Li2Ba2ZrSe3S2 (C2/m)

This crystal was derived from Li2Ba2ZrS5 (C2/m; itself a constructed crystal) by replacing 60% of the S by Se in an ordered pattern.

Structure relaxed by r2SCAN in our DFT code. Also run on that structure: the hybrid HSE06 (our DFT code). Relaxed separately: PBEsol (our DFT code).

Computing times, on virtual CPUs of a shared AMD EPYC server
Method | k-points | One run
r2SCAN (our DFT code) | 6×6×6 | 2.1 min on 1 CPU
PBEsol (our DFT code) | 6×6×6 | 88 s on 1 CPU
rSCAN (VASP) | 6×6×6 | not given
HSE06 (our DFT code) | 4×4×4 | 72 s on 2 CPUs
DD-r2SCANH (VASP) | 4×4×4 | not given
One run is the wall time to compute the 10-atom cell from scratch, at fixed geometry with those k-points, plus any analysis of its bands, orbitals and charges, which differs between methods. One run of DD-r2SCANH (VASP) leaves out the run for its permittivity.

The formation energy's elemental references include the S8 molecule.

Property | r2SCAN | HSE06 | PBEsol
Band gap (eV) | 0.97 | 1.47 | 0.51
Formation energy (eV/atom) | −1.928 | n/a | −1.687
Volume per atom (Å³) | 25.38 | n/a | 24.30
Bulk modulus (GPa) | n/a | n/a | 42
Harmonic-mean electron mass (m_e) | 0.585 | n/a | 0.491
Harmonic-mean hole mass (m_e) | 0.78 | n/a | 0.51

In r2SCAN the gap is indirect; the valence edge is mainly Se p; the conduction edge is mainly Zr d. The hybrid DD-r2SCANH in the program VASP disagrees on the band gap, giving 1.94 eV.

At 0 K, r2SCAN finds it unstable, with imaginary vibration at the zone centre (down to 57i cm⁻¹).

The crystal is monoclinic (C2/m). Its primitive cell in POSCAR format:
Li2Ba2ZrSe3S2
1.0
-4.1047 0 0
2.0524 7.0105 0.0443
2.0524 2.1779 -8.8078
Li Se S Zr Ba
2 3 2 1 2
Direct
0.5708 0.8231 0.3185
0.4292 0.1769 0.6815
0.5 0.5 0.5
0.8424 0.9706 0.7142
0.1576 0.0294 0.2858
0.5966 0.2544 0.9388
0.4034 0.7456 0.0612
0 0 0
0.8279 0.3937 0.2621
0.1721 0.6063 0.7379